Relaxed crystal structures

Rb2MgBr2Cl2 (I4/mmm), relaxed in r2SCAN+rVV10:
{"group": "I4/mmm", "cell": {"a": 4.988, "c": 16.844}, "sites": [["Rb", "4e", 0, 0, 0.3614], ["Mg", "2a", 0, 0, 0], ["Br", "4e", 0, 0, 0.1592], ["Cl", "4c", 0, 0.5, 0]]}

Rb2MgBr4 (I4/mmm), relaxed in r2SCAN+rVV10:
{"group": "I4/mmm", "cell": {"a": 5.264, "c": 16.867}, "sites": [["Rb", "4e", 0, 0, 0.3586], ["Mg", "2a", 0, 0, 0], ["Br", "4e", 0, 0, 0.1586], ["Br", "4c", 0, 0.5, 0]]}

Cs2MgI4 (I4/mmm), relaxed in r2SCAN+rVV10:
{"group": "I4/mmm", "cell": {"a": 5.797, "c": 18.744}, "sites": [["Cs", "4e", 0, 0, 0.3589], ["Mg", "2a", 0, 0, 0], ["I", "4e", 0, 0, 0.1564], ["I", "4c", 0, 0.5, 0]]}

Fr2MgI4 (I4/mmm), relaxed in r2SCAN+rVV10:
{"group": "I4/mmm", "cell": {"a": 5.831, "c": 19.025}, "sites": [["Fr", "4e", 0, 0, 0.3578], ["Mg", "2a", 0, 0, 0], ["I", "4e", 0, 0, 0.154], ["I", "4c", 0, 0.5, 0]]}

Cs2MgI3Br (Immm), relaxed in r2SCAN+rVV10:
{"group": "Immm", "cell": {"a": 5.401, "b": 5.791, "c": 18.825}, "sites": [["Cs", "4i", 0, 0, 0.3588], ["Mg", "2a", 0, 0, 0], ["I", "4i", 0, 0, 0.1563], ["Br", "2b", 0.5, 0, 0], ["I", "2d", 0, 0.5, 0]]}

Cs2MgI3Br (Immm), relaxed in r2SCAN:
{"group": "Immm", "cell": {"a": 5.464, "b": 5.869, "c": 19.062}, "sites": [["Cs", "4i", 0, 0, 0.3592], ["Mg", "2a", 0, 0, 0], ["I", "4i", 0, 0, 0.1544], ["Br", "2b", 0.5, 0, 0], ["I", "2d", 0, 0.5, 0]]}

Rb2MgI4 (I4/mmm), relaxed in r2SCAN+rVV10:
{"group": "I4/mmm", "cell": {"a": 5.741, "c": 18.066}, "sites": [["Rb", "4e", 0, 0, 0.361], ["Mg", "2a", 0, 0, 0], ["I", "4e", 0, 0, 0.1619], ["I", "4c", 0, 0.5, 0]]}

Cs2MgI2Br2 (I4/mmm), relaxed in r2SCAN+rVV10:
{"group": "I4/mmm", "cell": {"a": 5.444, "c": 18.516}, "sites": [["Cs", "4e", 0, 0, 0.3643], ["Mg", "2a", 0, 0, 0], ["I", "4e", 0, 0, 0.1575], ["Br", "4c", 0, 0.5, 0]]}

CsLiMgI4 (I222), relaxed in r2SCAN+rVV10:
{"group": "I222", "cell": {"a": 9.332, "b": 9.138, "c": 7.093}, "sites": [["Cs", "2a", 0, 0, 0], ["Mg", "2b", 0.5, 0, 0], ["Li", "2d", 0, 0.5, 0], ["I", "8k", 0.3378, 0.1611, 0.2454]]}

CsLiMgI4 (I222), relaxed in r2SCAN:
{"group": "I222", "cell": {"a": 9.557, "b": 9.375, "c": 7.139}, "sites": [["Cs", "2a", 0, 0, 0], ["Mg", "2b", 0.5, 0, 0], ["Li", "2d", 0, 0.5, 0], ["I", "8k", 0.3415, 0.1576, 0.2442]]}

RbLiMgI4 (I222), relaxed in r2SCAN:
{"group": "I222", "cell": {"a": 9.18, "b": 9.02, "c": 7.192}, "sites": [["Rb", "2a", 0, 0, 0], ["Mg", "2b", 0.5, 0, 0], ["Li", "2d", 0, 0.5, 0], ["I", "8k", 0.3356, 0.1627, 0.2442]]}

CsAgMgI4 (I222), relaxed in r2SCAN:
{"group": "I222", "cell": {"a": 9.665, "b": 9.22, "c": 7.177}, "sites": [["Cs", "2a", 0, 0, 0], ["Mg", "2b", 0.5, 0, 0], ["Ag", "2d", 0, 0.5, 0], ["I", "8k", 0.339, 0.1631, 0.2359]]}

CsAgMgI4 (I222), relaxed in r2SCAN+rVV10:
{"group": "I222", "cell": {"a": 9.425, "b": 8.949, "c": 7.13}, "sites": [["Cs", "2a", 0, 0, 0], ["Mg", "2b", 0.5, 0, 0], ["Ag", "2d", 0, 0.5, 0], ["I", "8k", 0.3348, 0.1675, 0.2366]]}

AgI (F-43m), relaxed in r2SCAN+rVV10:
{"group": "F-43m", "cell": {"a": 6.518}, "sites": [["Ag", "4a", 0, 0, 0], ["I", "4c", 0.25, 0.25, 0.25]]}

RbAgMgI4 (I222), relaxed in r2SCAN+rVV10:
{"group": "I222", "cell": {"a": 9.045, "b": 8.607, "c": 7.209}, "sites": [["Rb", "2a", 0, 0, 0], ["Mg", "2b", 0.5, 0, 0], ["Ag", "2d", 0, 0.5, 0], ["I", "8k", 0.3297, 0.1737, 0.2367]]}

Cs2MgI2Br2 (I4/mmm), relaxed in r2SCAN:
{"group": "I4/mmm", "cell": {"a": 5.508, "c": 18.779}, "sites": [["Cs", "4e", 0, 0, 0.3647], ["Mg", "2a", 0, 0, 0], ["I", "4e", 0, 0, 0.1554], ["Br", "4c", 0, 0.5, 0]]}

Cs2MgI2Br2 (Pnma), relaxed in r2SCAN+rVV10:
{"group": "Pnma", "cell": {"a": 10.609, "b": 7.811, "c": 14.293}, "sites": [["Cs", "4c", 0.1157, 0.25, 0.0778], ["Cs", "4c", 1.0252, 0.75, 0.3281], ["Mg", "4c", 0.2325, 0.25, 0.4134], ["I", "4c", 0.9781, 0.25, 0.3959], ["I", "4c", 0.3157, 0.25, 0.5942], ["Br", "8d", 0.3277, 0.9896, 0.346]]}

Cs2MgI2Br2 (Pnma), relaxed in r2SCAN+rVV10:
{"group": "Pnma", "cell": {"a": 10.608, "b": 8.259, "c": 13.745}, "sites": [["Cs", "4c", 0.1708, 0.25, 0.1298], ["Cs", "4c", 1.0477, 0.75, 0.3378], ["Mg", "4c", 0.2467, 0.25, 0.4414], ["Br", "4c", 1.0181, 0.25, 0.3957], ["Br", "4c", 0.2782, 0.25, 0.6184], ["I", "8d", 0.3607, 0.9896, 0.3626]]}
